Relaxed point defects in BaW2TeO9 (Pnma)

Each is one defect in a periodic cell, named by the atoms that it adds and removes. Nearby atoms may have rearranged, and its site needn't be the most stable one. Unless it was free, the lattice is the bulk crystal's, which may come from another functional.

One O vacancy (Ba8O71Te8W16, charge +2), loosely relaxed in r2SCAN:
103
Lattice="0 11.188 0 0 5.594 -9.883 -14.0329 0 0" pbc="T T T"
O -10.282 11.164 -9.674
O -10.29 14.019 -9.664
O -10.281 5.527 -9.637
O -10.283 8.468 -9.63
W -4.648 6.996 -9.45
Ba -12.517 6.995 -9.336
Ba -12.53 12.587 -9.323
O -7.944 9.835 -9.243
O -7.948 15.341 -9.241
W -4.473 12.588 -9.111
O -13.176 9.794 -8.942
O -13.175 15.388 -8.943
O -5.793 5.596 -8.238
O -5.793 8.391 -8.239
O -5.759 11.223 -8.14
O -5.761 13.953 -8.142
O -1.132 5.578 -8.001
O -1.135 8.411 -8.005
Te -8.855 6.994 -7.901
O -1.139 11.187 -7.934
Te -8.879 12.587 -7.902
O -1.141 13.992 -7.939
O -3.543 6.996 -7.784
W -6.736 9.794 -7.593
W -6.737 15.382 -7.594
O -3.459 12.59 -7.544
W -13.71 4.214 -7.245
O -10.582 6.992 -7.168
W -13.711 9.77 -7.244
O -10.588 12.583 -7.134
Te -1.835 6.995 -6.96
O -8.175 11.169 -6.851
O -8.176 14.004 -6.852
O -8.154 5.6 -6.821
O -8.153 8.389 -6.822
Te -1.68 12.59 -6.803
O -12.771 5.608 -6.614
O -12.775 8.372 -6.62
O -12.799 11.2 -6.624
O -12.801 13.968 -6.632
O -6.184 4.221 -5.901
O -6.179 9.765 -5.901
O -0.912 4.213 -5.616
Ba -5.443 6.989 -5.6
O -0.914 9.767 -5.616
Ba -5.46 12.585 -5.459
W -11.597 6.993 -5.417
W -11.678 12.587 -5.422
O -3.251 5.54 -5.244
O -3.252 8.441 -5.237
O -3.215 11.143 -5.183
O -3.212 14.027 -5.177
O -10.813 2.747 -4.7
O -10.695 5.657 -4.724
O -10.701 8.338 -4.732
O -10.812 11.246 -4.688
W -2.361 4.221 -4.496
W -2.363 9.766 -4.495
Ba -8.567 4.075 -4.389
Ba -8.569 9.913 -4.39
O -13.042 6.995 -4.257
O -13.149 12.591 -4.302
O -7.842 12.588 -3.979
O -1.27 2.823 -3.255
O -1.23 5.587 -3.299
O -1.229 8.405 -3.293
O -1.272 11.169 -3.259
O -5.996 5.706 -3.083
O -6.011 8.289 -3.081
O -5.87 2.796 -3.033
Te -12.204 4.204 -2.966
Te -12.205 9.779 -2.967
O -5.862 11.199 -3.03
O -3.499 4.305 -2.781
O -3.502 9.683 -2.781
W -0.288 6.995 -2.667
W -0.324 12.589 -2.663
W -7.338 1.397 -2.255
O -10.475 4.191 -2.204
O -10.475 9.789 -2.203
Te -5.189 4.216 -2.018
Te -5.19 9.776 -2.015
O -12.899 2.782 -1.927
O -12.905 5.6 -1.893
W -7.093 6.993 -1.947
O -12.903 8.383 -1.889
O -12.9 11.202 -1.931
O -8.244 5.625 -1.773
O -8.253 8.35 -1.761
O -8.275 2.819 -1.689
O -8.269 11.158 -1.693
O -0.861 1.396 -0.963
O -0.878 6.99 -0.982
O -6.144 1.403 -0.665
Ba -1.52 4.194 -0.585
Ba -1.521 9.792 -0.585
W -9.434 4.206 -0.487
O -6.154 6.992 -0.461
W -9.437 9.781 -0.486
O -3.843 2.757 -0.356
O -3.849 11.228 -0.356
O -3.773 5.663 -0.115
O -3.774 8.323 -0.119

One O vacancy (Ba8O71Te8W16, charge +1, atomic moments summing to 0.8 μB), loosely relaxed in r2SCAN:
103
Lattice="0 11.188 0 0 5.594 -9.883 -14.0329 0 0" pbc="T T T"
O -10.315 11.138 -9.667
O -10.322 14.049 -9.652
O -10.305 5.559 -9.642
O -10.303 8.441 -9.631
W -4.612 6.995 -9.424
Ba -12.536 6.996 -9.314
Ba -12.544 12.587 -9.31
W -4.491 12.586 -9.254
O -7.975 9.813 -9.232
O -7.982 15.374 -9.225
O -13.179 9.784 -8.923
O -13.179 15.397 -8.925
O -5.794 5.597 -8.23
O -5.793 8.392 -8.233
O -5.785 11.221 -8.218
O -5.789 13.957 -8.225
O -1.137 5.587 -7.983
O -1.141 8.403 -7.988
O -1.141 11.186 -7.952
O -1.142 13.993 -7.957
Te -8.845 6.992 -7.885
Te -8.883 12.587 -7.914
O -3.564 6.994 -7.709
W -6.729 9.804 -7.614
O -3.525 12.593 -7.573
W -6.73 15.372 -7.614
W -13.723 4.21 -7.227
O -10.579 6.992 -7.158
W -13.725 9.774 -7.226
O -10.595 12.582 -7.147
Te -1.842 6.995 -6.928
O -8.179 11.178 -6.858
Te -1.76 12.59 -6.854
O -8.182 13.998 -6.861
O -8.144 5.604 -6.8
O -8.148 8.391 -6.812
O -12.776 5.603 -6.596
O -12.782 8.375 -6.602
O -12.803 11.199 -6.613
O -12.805 13.967 -6.622
O -6.166 4.177 -5.923
O -6.164 9.803 -5.923
O -0.934 4.206 -5.618
O -0.936 9.773 -5.618
Ba -5.489 6.988 -5.547
Ba -5.478 12.585 -5.485
W -11.586 6.993 -5.41
W -11.666 12.587 -5.425
O -3.267 5.549 -5.219
O -3.269 8.434 -5.214
O -3.25 11.134 -5.17
O -3.247 14.036 -5.163
O -10.796 2.749 -4.714
O -10.688 5.655 -4.715
O -10.694 8.339 -4.723
O -10.794 11.246 -4.7
W -2.385 4.218 -4.483
W -2.388 9.768 -4.483
Ba -8.528 4.081 -4.369
Ba -8.53 9.908 -4.371
O -13.031 6.994 -4.25
O -13.128 12.591 -4.291
O -7.827 12.589 -3.963
O -1.264 2.817 -3.268
O -1.218 5.587 -3.3
O -1.218 8.403 -3.297
O -1.267 11.172 -3.271
O -6.021 5.619 -3.113
O -6.035 8.374 -3.109
O -5.859 2.794 -3.025
Te -12.205 4.196 -2.969
Te -12.205 9.787 -2.971
O -5.853 11.198 -3.024
O -3.472 4.289 -2.765
O -3.476 9.697 -2.765
W -0.281 6.995 -2.668
W -0.321 12.587 -2.669
W -7.309 1.398 -2.238
O -10.483 4.155 -2.207
O -10.483 9.823 -2.206
Te -5.197 4.247 -2.034
W -7.235 6.994 -2.007
Te -5.199 9.743 -2.03
O -12.907 2.784 -1.922
O -12.892 5.597 -1.895
O -12.891 8.387 -1.893
O -12.907 11.2 -1.928
O -8.264 2.809 -1.668
O -8.312 5.588 -1.749
O -8.315 8.393 -1.729
O -8.26 11.172 -1.672
O -0.862 1.396 -0.969
O -0.858 6.991 -0.981
O -6.099 1.403 -0.665
O -5.92 6.984 -0.71
Ba -1.493 4.183 -0.588
Ba -1.496 9.803 -0.586
W -9.452 4.187 -0.48
W -9.456 9.803 -0.477
O -3.766 2.744 -0.281
O -3.776 11.238 -0.282
O -3.663 5.639 -0.093
O -3.667 8.343 -0.104

One Ba vacancy (Ba7O72Te8W16, charge -2), loosely relaxed in r2SCAN:
103
Lattice="0 11.188 0 0 5.594 -9.883 -14.0329 0 0" pbc="T T T"
O -10.296 11.145 -9.693
O -10.302 14.034 -9.684
O -10.21 5.538 -9.557
O -10.22 8.453 -9.548
W -4.591 6.995 -9.386
W -4.615 12.59 -9.391
O -7.928 9.847 -9.259
Ba -12.533 12.587 -9.287
O -7.926 15.321 -9.259
O -13.176 9.856 -8.926
O -13.174 15.323 -8.924
O -5.776 5.611 -8.222
O -5.776 8.376 -8.222
O -5.79 11.201 -8.211
O -5.787 13.973 -8.211
Te -8.936 6.993 -7.995
O -1.169 11.186 -7.995
O -1.165 13.986 -7.999
O -1.192 5.532 -7.928
O -1.189 8.449 -7.937
Te -8.877 12.585 -7.924
O -3.586 12.59 -7.656
O -3.551 6.995 -7.645
W -6.749 9.776 -7.627
W -6.749 15.399 -7.63
W -13.725 4.22 -7.254
W -13.725 9.763 -7.255
O -10.598 12.586 -7.186
O -10.55 6.986 -7.074
O -8.201 5.561 -6.939
Te -1.811 6.994 -6.9
O -8.2 8.422 -6.937
O -8.178 11.182 -6.855
Te -1.837 12.587 -6.931
O -8.174 13.985 -6.856
O -12.803 5.581 -6.55
O -12.802 8.402 -6.554
O -12.818 11.209 -6.625
O -12.818 13.963 -6.625
O -6.213 4.209 -5.918
O -6.211 9.774 -5.917
O -0.954 4.129 -5.607
O -0.955 9.847 -5.611
Ba -5.529 12.587 -5.551
Ba -5.454 6.99 -5.517
W -11.624 6.99 -5.441
W -11.684 12.585 -5.435
O -3.321 11.132 -5.151
O -3.237 5.532 -5.141
O -3.231 8.44 -5.129
O -3.315 14.027 -5.136
O -10.779 2.749 -4.747
O -10.774 5.65 -4.675
O -10.77 8.335 -4.686
O -10.777 11.236 -4.746
W -2.374 4.153 -4.452
W -2.374 9.83 -4.453
Ba -8.558 4.199 -4.404
Ba -8.556 9.787 -4.402
O -13.081 6.997 -4.257
O -13.1 12.587 -4.296
O -7.813 6.994 -4.016
O -7.85 12.59 -3.977
O -1.244 2.799 -3.271
O -1.215 5.579 -3.271
O -1.207 8.418 -3.262
O -1.253 11.198 -3.284
O -5.859 2.796 -3.035
Te -12.2 4.181 -2.981
O -5.832 5.61 -3.044
O -5.846 8.391 -3.044
Te -12.2 9.794 -2.982
O -5.847 11.205 -3.039
O -3.427 4.192 -2.694
W -0.272 6.994 -2.672
O -3.427 9.793 -2.695
W -0.295 12.587 -2.58
W -7.287 1.397 -2.28
W -7.297 6.991 -2.3
O -10.475 4.118 -2.204
O -10.475 9.865 -2.204
Te -5.155 4.202 -1.972
Te -5.156 9.793 -1.975
O -12.952 11.181 -1.952
O -12.944 2.791 -1.945
O -12.862 5.595 -1.909
O -12.855 8.382 -1.903
O -8.237 2.794 -1.653
O -8.244 5.576 -1.72
O -8.255 8.394 -1.711
O -8.226 11.176 -1.665
O -0.98 1.394 -0.961
O -0.812 6.99 -0.965
O -6.031 1.399 -0.678
O -6.061 6.996 -0.687
Ba -1.443 4.162 -0.56
Ba -1.441 9.823 -0.562
W -9.435 4.177 -0.483
W -9.434 9.804 -0.485
O -3.716 2.75 -0.2
O -3.731 5.647 -0.203
O -3.728 8.341 -0.204
O -3.715 11.239 -0.198

One Ba vacancy (Ba7O72Te8W16, charge -1, atomic moments summing to 0.8 μB), loosely relaxed in r2SCAN:
103
Lattice="0 11.188 0 0 5.594 -9.883 -14.0329 0 0" pbc="T T T"
O -10.32 11.068 -9.687
O -10.326 14.109 -9.685
O -10.013 5.624 -9.501
O -10.021 8.365 -9.494
W -4.564 6.995 -9.397
W -4.635 12.591 -9.387
O -7.88 9.923 -9.303
Ba -12.549 12.586 -9.257
O -7.88 15.244 -9.303
O -13.161 9.844 -8.918
O -13.16 15.333 -8.916
O -5.759 5.602 -8.245
O -5.758 8.387 -8.246
O -5.779 11.202 -8.169
O -5.776 13.975 -8.169
Te -9.098 6.992 -8.124
O -1.159 11.187 -8.002
O -1.156 13.983 -8.005
O -1.195 5.522 -7.916
O -1.19 8.457 -7.922
Te -8.875 12.587 -7.888
O -3.544 6.996 -7.659
O -3.578 12.59 -7.678
W -6.737 9.762 -7.634
W -6.737 15.415 -7.634
W -13.726 4.222 -7.251
W -13.724 9.758 -7.252
O -10.597 12.587 -7.167
O -8.255 5.565 -7.119
O -10.635 6.988 -7.143
O -8.253 8.416 -7.116
Te -1.809 6.992 -6.89
Te -1.833 12.586 -6.94
O -8.174 11.173 -6.842
O -8.17 13.996 -6.84
O -12.823 11.214 -6.625
O -12.823 13.957 -6.625
O -12.812 5.579 -6.532
O -12.809 8.403 -6.534
O -6.263 4.289 -5.91
O -6.264 9.695 -5.91
O -0.949 4.112 -5.595
O -0.949 9.866 -5.599
Ba -5.51 12.586 -5.553
Ba -5.42 6.993 -5.491
W -11.642 6.989 -5.424
W -11.717 12.584 -5.42
O -3.212 5.544 -5.16
O -3.33 11.12 -5.152
O -3.205 8.428 -5.147
O -3.325 14.04 -5.136
O -10.809 2.747 -4.728
O -10.748 5.651 -4.706
O -10.743 8.329 -4.714
O -10.808 11.235 -4.73
W -2.372 4.156 -4.453
W -2.37 9.828 -4.454
Ba -8.578 4.159 -4.391
Ba -8.578 9.824 -4.391
O -13.133 12.586 -4.283
O -13.055 6.995 -4.233
O -7.819 6.995 -4.01
O -7.829 12.589 -3.991
O -1.277 2.801 -3.253
O -1.197 5.58 -3.265
O -1.185 8.419 -3.256
O -1.288 11.199 -3.266
O -5.826 2.79 -3.045
Te -12.208 4.175 -2.956
O -5.871 5.613 -2.999
O -5.881 8.386 -3.001
Te -12.207 9.798 -2.956
O -5.815 11.209 -3.047
O -3.438 4.243 -2.702
O -3.436 9.745 -2.703
W -0.269 6.994 -2.643
W -0.329 12.588 -2.57
W -7.244 1.397 -2.302
W -7.304 6.992 -2.299
O -10.486 4.05 -2.155
O -10.485 9.936 -2.155
Te -5.146 4.192 -1.954
Te -5.146 9.8 -1.957
O -12.971 2.795 -1.934
O -12.852 5.598 -1.885
O -12.842 8.375 -1.879
O -12.986 11.172 -1.939
O -8.189 2.808 -1.68
O -8.301 5.584 -1.716
O -8.308 8.394 -1.713
O -8.18 11.167 -1.686
O -0.992 1.395 -0.945
O -0.828 6.99 -0.947
O -6.02 1.4 -0.677
Ba -1.442 4.168 -0.55
O -6.122 6.999 -0.647
Ba -1.438 9.819 -0.553
W -9.363 4.199 -0.508
W -9.362 9.781 -0.509
O -3.705 2.751 -0.228
O -3.776 5.647 -0.224
O -3.769 8.342 -0.225
O -3.704 11.238 -0.225

One Te vacancy (Ba8O72Te7W16, charge -4), loosely relaxed in r2SCAN:
103
Lattice="0 11.188 0 0 5.594 -9.883 -14.0329 0 0" pbc="T T T"
O -10.283 11.146 -9.756
O -10.271 5.543 -9.737
O -10.277 8.456 -9.725
O -10.291 14.041 -9.743
W -4.635 6.994 -9.393
Ba -12.463 12.586 -9.358
O -7.919 9.874 -9.301
W -4.834 12.587 -9.32
O -7.921 15.305 -9.296
Ba -12.37 6.993 -9.248
O -13.207 9.767 -8.901
O -13.207 15.411 -8.898
O -5.719 5.627 -8.231
O -5.73 8.348 -8.229
O -5.878 11.263 -8.235
O -5.888 13.9 -8.233
O -1.174 11.181 -7.966
O -1.173 13.99 -7.97
O -1.185 5.566 -7.938
O -1.185 8.419 -7.943
Te -8.798 12.589 -7.895
O -3.549 6.994 -7.631
O -3.576 12.588 -7.639
W -6.805 4.335 -7.538
W -6.809 9.65 -7.539
W -13.776 4.179 -7.202
W -13.776 9.801 -7.204
O -10.589 12.58 -7.204
O -10.776 6.986 -7.029
O -8.085 5.372 -6.889
Te -1.844 6.993 -6.881
O -8.102 8.625 -6.897
Te -1.879 12.587 -6.902
O -8.168 11.22 -6.791
O -8.178 13.963 -6.792
O -12.811 11.211 -6.623
O -12.814 13.952 -6.627
O -12.897 5.569 -6.507
O -12.898 8.407 -6.516
O -6.014 4.12 -5.927
O -6.018 9.854 -5.927
Ba -5.57 12.582 -5.663
O -0.985 4.122 -5.586
Ba -5.5 6.989 -5.584
O -0.983 9.854 -5.585
W -11.555 6.99 -5.467
W -11.613 12.584 -5.46
O -3.27 5.516 -5.122
O -3.267 8.461 -5.114
O -3.297 11.166 -5.079
O -3.297 14 -5.07
O -10.727 2.748 -4.781
O -10.723 11.239 -4.773
O -10.802 5.615 -4.611
O -10.806 8.373 -4.621
Ba -8.513 4.242 -4.454
Ba -8.512 9.742 -4.454
W -2.408 4.164 -4.401
W -2.406 9.819 -4.401
O -13.05 12.584 -4.282
O -13.179 6.992 -4.246
O -7.766 6.997 -4.09
O -7.832 12.59 -4.02
O -1.198 2.801 -3.22
O -1.264 5.567 -3.226
O -1.262 8.419 -3.221
O -1.2 11.184 -3.224
O -5.825 5.595 -3.057
O -5.834 8.401 -3.055
O -5.832 2.789 -3.024
Te -12.151 4.196 -3.007
Te -12.151 9.784 -3.007
O -5.824 11.206 -3.03
O -3.441 4.186 -2.664
W -0.258 6.993 -2.721
O -3.442 9.8 -2.664
W -0.227 12.586 -2.594
W -7.27 1.398 -2.329
O -10.426 4.15 -2.289
W -7.305 6.992 -2.344
O -10.426 9.827 -2.289
O -12.83 2.767 -1.913
Te -5.183 4.21 -1.933
O -12.853 5.575 -1.919
O -12.851 8.403 -1.917
Te -5.184 9.784 -1.935
O -12.83 11.211 -1.915
O -8.272 5.572 -1.814
O -8.279 8.401 -1.801
O -8.213 2.802 -1.705
O -8.206 11.173 -1.715
O -0.74 6.989 -0.955
O -0.788 1.394 -0.906
O -6.17 6.993 -0.752
O -6.035 1.397 -0.699
W -9.375 4.181 -0.513
Ba -1.572 4.289 -0.546
Ba -1.574 9.692 -0.544
W -9.375 9.806 -0.511
O -3.721 2.743 -0.207
O -3.884 5.655 -0.192
O -3.887 8.336 -0.183
O -3.717 11.248 -0.209

One interstitial O atom (Ba8O73Te8W16, charge -2), loosely relaxed in r2SCAN:
105
Lattice="0 11.188 0 0 5.594 -9.883 -14.0329 0 0" pbc="T T T"
O -10.363 5.597 -9.865
O -10.333 11.199 -9.785
O -10.293 14.092 -9.668
O -10.236 8.517 -9.57
W -4.546 6.992 -9.395
W -4.608 12.586 -9.4
Ba -12.519 7.11 -9.328
Ba -12.569 12.705 -9.263
O -7.962 9.952 -9.241
O -8.028 15.521 -9.223
O -13.18 9.957 -8.941
O -13.086 15.598 -8.805
O -5.847 8.372 -8.275
O -5.887 13.958 -8.294
O -5.751 5.576 -8.225
O -5.732 11.182 -8.174
O -0.993 8.302 -8.121
O -1.042 13.928 -8.148
O -1.296 11.122 -7.954
O -1.378 5.329 -7.918
Te -8.918 6.969 -7.936
Te -8.896 12.6 -7.929
O -3.525 7.064 -7.777
O -3.59 12.731 -7.677
W -6.75 9.791 -7.637
W -6.76 15.394 -7.639
O -10.637 6.824 -7.204
W -13.761 9.833 -7.249
O -10.618 12.515 -7.196
W -13.6 4.372 -7.096
O -8.292 8.468 -6.965
Te -1.801 12.669 -7
Te -1.632 6.935 -6.949
O -8.269 14.066 -6.915
O -8.109 5.659 -6.81
O -13.61 6.369 -6.764
O -8.126 11.254 -6.831
O -12.676 8.568 -6.663
O -12.918 13.806 -6.701
O -12.959 11.275 -6.539
O -12.065 4.845 -6.219
O -6.202 4.142 -5.942
O -6.25 9.719 -5.922
O -1.017 9.603 -5.673
O -0.915 4.114 -5.564
Ba -5.479 6.951 -5.575
W -11.753 6.861 -5.458
Ba -5.497 12.56 -5.518
W -11.738 12.697 -5.479
O -3.245 11.134 -5.198
O -3.255 5.533 -5.143
O -3.326 14.042 -5.089
O -10.82 8.288 -4.958
O -3.42 8.462 -5.039
O -10.746 2.803 -4.841
O -10.929 11.285 -4.723
Ba -8.668 9.823 -4.473
W -2.42 9.766 -4.472
W -2.391 4.184 -4.44
Ba -8.573 4.256 -4.391
O -10.801 5.81 -4.374
O -13.156 7.07 -4.263
O -13.109 12.797 -4.236
O -7.824 7.091 -4.006
O -7.816 12.671 -3.974
O -1.144 11.14 -3.35
O -1.335 2.758 -3.2
O -1.183 5.53 -3.246
O -1.317 8.357 -3.244
O -5.891 5.592 -3.104
O -5.873 11.19 -3.09
O -5.811 2.787 -3.002
Te -12.196 4.219 -2.979
O -5.781 8.356 -2.979
Te -12.197 9.775 -3.047
O -3.436 4.283 -2.695
O -3.414 9.897 -2.697
W -0.29 12.577 -2.67
W -0.303 6.994 -2.649
W -7.281 1.408 -2.262
W -7.275 7.02 -2.309
O -10.458 9.674 -2.312
O -10.471 4.068 -2.211
Te -5.171 4.233 -1.977
O -12.806 5.681 -1.951
Te -5.148 9.837 -1.971
O -12.776 11.256 -2.027
O -12.991 2.884 -1.854
O -12.972 8.465 -1.886
O -8.267 5.604 -1.756
O -8.276 11.173 -1.755
O -8.211 2.817 -1.614
O -8.194 8.416 -1.632
O -0.811 1.284 -0.959
O -0.841 6.946 -0.944
O -6.07 1.318 -0.682
O -6.056 6.882 -0.684
Ba -1.492 4.172 -0.584
W -9.437 9.826 -0.552
W -9.419 4.247 -0.513
Ba -1.474 9.769 -0.529
O -3.783 2.757 -0.333
O -3.784 8.34 -0.287
O -3.702 11.237 -0.251
O -3.685 5.649 -0.152

One interstitial O atom (Ba8O73Te8W16, charge -1, atomic moments summing to 0.9 μB), loosely relaxed in r2SCAN:
105
Lattice="0 11.188 0 0 5.594 -9.883 -14.0329 0 0" pbc="T T T"
O -10.352 5.595 -9.812
O -10.338 11.185 -9.765
O -10.237 8.5 -9.553
O -10.289 14.09 -9.644
W -4.583 6.994 -9.406
W -4.608 12.585 -9.406
Ba -12.524 7.087 -9.337
Ba -12.563 12.67 -9.282
O -7.964 9.936 -9.231
O -8.012 15.521 -9.21
O -13.191 9.91 -8.93
O -13.15 15.534 -8.867
O -5.851 8.368 -8.267
O -5.866 13.958 -8.293
O -5.738 5.581 -8.211
O -5.735 11.182 -8.179
O -1.011 8.288 -8.089
O -1.08 13.965 -8.105
O -1.435 5.357 -7.969
O -1.252 11.151 -7.957
Te -8.892 6.963 -7.92
Te -8.883 12.6 -7.931
O -3.552 7.098 -7.72
O -3.582 12.718 -7.679
W -6.748 9.795 -7.631
W -6.74 15.388 -7.631
W -13.747 4.291 -7.191
O -10.619 6.812 -7.163
W -13.74 9.816 -7.226
O -10.608 12.531 -7.2
Te -1.764 6.937 -6.978
Te -1.819 12.651 -6.972
O -13.522 6.222 -6.856
O -8.282 8.456 -6.94
O -8.243 14.056 -6.91
O -8.092 5.652 -6.797
O -8.128 11.246 -6.83
O -12.915 13.821 -6.741
O -12.674 8.53 -6.638
O -12.906 11.256 -6.548
O -12.253 4.833 -6.153
O -6.178 4.133 -5.937
O -6.236 9.729 -5.919
O -1.002 9.639 -5.675
O -0.993 4.083 -5.618
Ba -5.51 6.968 -5.551
Ba -5.51 12.551 -5.531
W -11.707 12.704 -5.484
W -11.62 6.949 -5.413
O -3.281 5.533 -5.171
O -3.246 11.131 -5.215
O -3.387 8.449 -5.08
O -3.37 14.035 -5.075
O -10.748 2.849 -4.871
O -10.759 8.381 -4.894
O -10.873 11.335 -4.713
W -2.431 4.182 -4.451
W -2.418 9.767 -4.484
Ba -8.515 4.229 -4.369
O -10.679 5.826 -4.435
Ba -8.599 9.87 -4.421
O -13.08 7.071 -4.284
O -13.096 12.799 -4.252
O -7.846 7.096 -3.988
O -7.838 12.666 -3.974
O -1.147 11.143 -3.356
O -1.164 5.54 -3.308
O -1.287 8.36 -3.282
O -1.338 2.768 -3.232
O -5.915 5.586 -3.1
O -5.887 11.19 -3.086
O -5.816 2.784 -2.99
Te -12.187 4.211 -2.969
O -5.8 8.363 -2.984
Te -12.192 9.804 -3.018
O -3.444 4.302 -2.695
W -0.285 6.988 -2.683
O -3.423 9.884 -2.719
W -0.299 12.59 -2.689
W -7.288 1.413 -2.27
W -7.298 7.019 -2.292
O -10.456 9.705 -2.277
O -10.467 4.06 -2.201
Te -5.178 4.241 -1.973
O -12.796 5.686 -1.961
Te -5.153 9.829 -1.978
O -12.788 11.278 -2.005
O -13.004 2.895 -1.864
O -12.965 8.472 -1.895
O -8.284 5.607 -1.736
O -8.272 11.186 -1.733
O -8.206 2.82 -1.611
O -8.2 8.423 -1.615
O -0.83 1.31 -0.982
O -0.843 6.943 -0.987
O -6.064 1.316 -0.676
O -6.055 6.881 -0.687
Ba -1.492 4.17 -0.578
Ba -1.491 9.762 -0.586
W -9.424 4.233 -0.494
W -9.434 9.826 -0.523
O -3.783 2.756 -0.306
O -3.784 8.336 -0.299
O -3.685 5.645 -0.152
O -3.697 11.248 -0.215

One interstitial Ba atom (Ba9O72Te8W16, charge +2), loosely relaxed in r2SCAN:
105
Lattice="0 11.188 0 0 5.594 -9.883 -14.0329 0 0" pbc="T T T"
O -10.358 5.539 -9.78
O -10.361 8.444 -9.778
O -10.37 11.15 -9.631
O -10.376 14.021 -9.629
W -4.65 12.588 -9.366
W -4.589 6.994 -9.325
Ba -12.611 12.583 -9.236
Ba -12.665 6.99 -9.092
O -8.055 9.802 -9.132
O -8.057 15.362 -9.132
O -13.254 9.754 -8.864
O -13.253 15.419 -8.866
O -5.824 5.608 -8.197
O -5.815 8.385 -8.198
O -5.831 11.201 -8.186
O -5.826 13.979 -8.191
O -1.173 5.611 -7.905
Te -8.892 6.991 -7.865
O -1.192 8.391 -7.904
O -1.174 11.191 -7.938
O -1.184 13.995 -7.939
Te -8.861 12.583 -7.833
O -3.609 6.987 -7.588
W -6.744 9.783 -7.561
O -3.613 12.587 -7.645
W -6.745 15.391 -7.562
W -13.799 4.194 -7.165
W -13.802 9.786 -7.164
O -10.628 6.995 -7.132
O -10.598 12.586 -7.1
Te -1.89 12.59 -6.881
O -8.197 5.587 -6.809
Te -1.886 6.996 -6.818
O -8.187 8.387 -6.808
O -8.18 11.178 -6.771
O -8.174 13.985 -6.772
O -12.818 11.193 -6.593
O -12.827 13.966 -6.6
O -12.841 5.602 -6.544
O -12.855 8.368 -6.55
O -6.181 4.209 -5.873
O -6.18 9.773 -5.872
O -0.988 4.162 -5.569
O -0.989 9.826 -5.567
Ba -5.521 6.992 -5.46
W -11.717 12.585 -5.452
Ba -5.553 12.587 -5.495
W -11.666 6.992 -5.385
O -3.293 5.544 -5.131
O -3.292 8.442 -5.131
O -3.337 11.139 -5.111
O -3.334 14.036 -5.111
O -10.774 5.646 -4.694
O -10.783 8.351 -4.703
O -10.855 2.729 -4.645
O -10.849 11.261 -4.639
Ba -8.527 4.247 -4.37
W -2.448 4.184 -4.414
Ba -8.526 9.736 -4.37
W -2.45 9.804 -4.413
O -13.168 12.585 -4.307
O -13.077 6.991 -4.189
O -7.883 6.993 -3.925
O -7.925 12.587 -3.875
O -1.278 2.812 -3.222
O -1.246 5.574 -3.245
O -1.246 8.412 -3.246
O -1.279 11.174 -3.219
O -5.856 2.785 -2.997
Te -12.251 4.329 -2.988
O -5.908 5.602 -2.973
O -5.915 8.389 -2.973
Te -12.252 9.654 -2.989
O -5.851 11.206 -2.994
O -3.467 4.225 -2.677
O -3.468 9.76 -2.677
W -0.325 12.588 -2.652
W -0.354 6.994 -2.604
Ba -10.519 1.399 -2.22
W -7.202 1.398 -2.221
O -10.499 4.205 -2.242
W -7.331 6.991 -2.227
O -10.501 9.777 -2.243
O -12.846 2.791 -2.003
O -12.845 11.193 -2.005
Te -5.183 4.205 -1.916
Te -5.184 9.782 -1.915
O -12.931 5.623 -1.808
O -12.932 8.361 -1.807
O -8.228 2.794 -1.606
O -8.298 5.58 -1.624
O -8.303 8.398 -1.622
O -8.225 11.188 -1.607
O -0.782 1.397 -0.928
O -0.936 6.991 -0.923
O -6.041 1.404 -0.622
O -6.12 6.995 -0.623
Ba -1.543 4.203 -0.526
Ba -1.545 9.784 -0.526
W -9.438 4.264 -0.447
W -9.44 9.714 -0.447
O -3.728 2.743 -0.16
O -3.798 5.642 -0.206
O -3.793 8.341 -0.21
O -3.738 11.238 -0.16
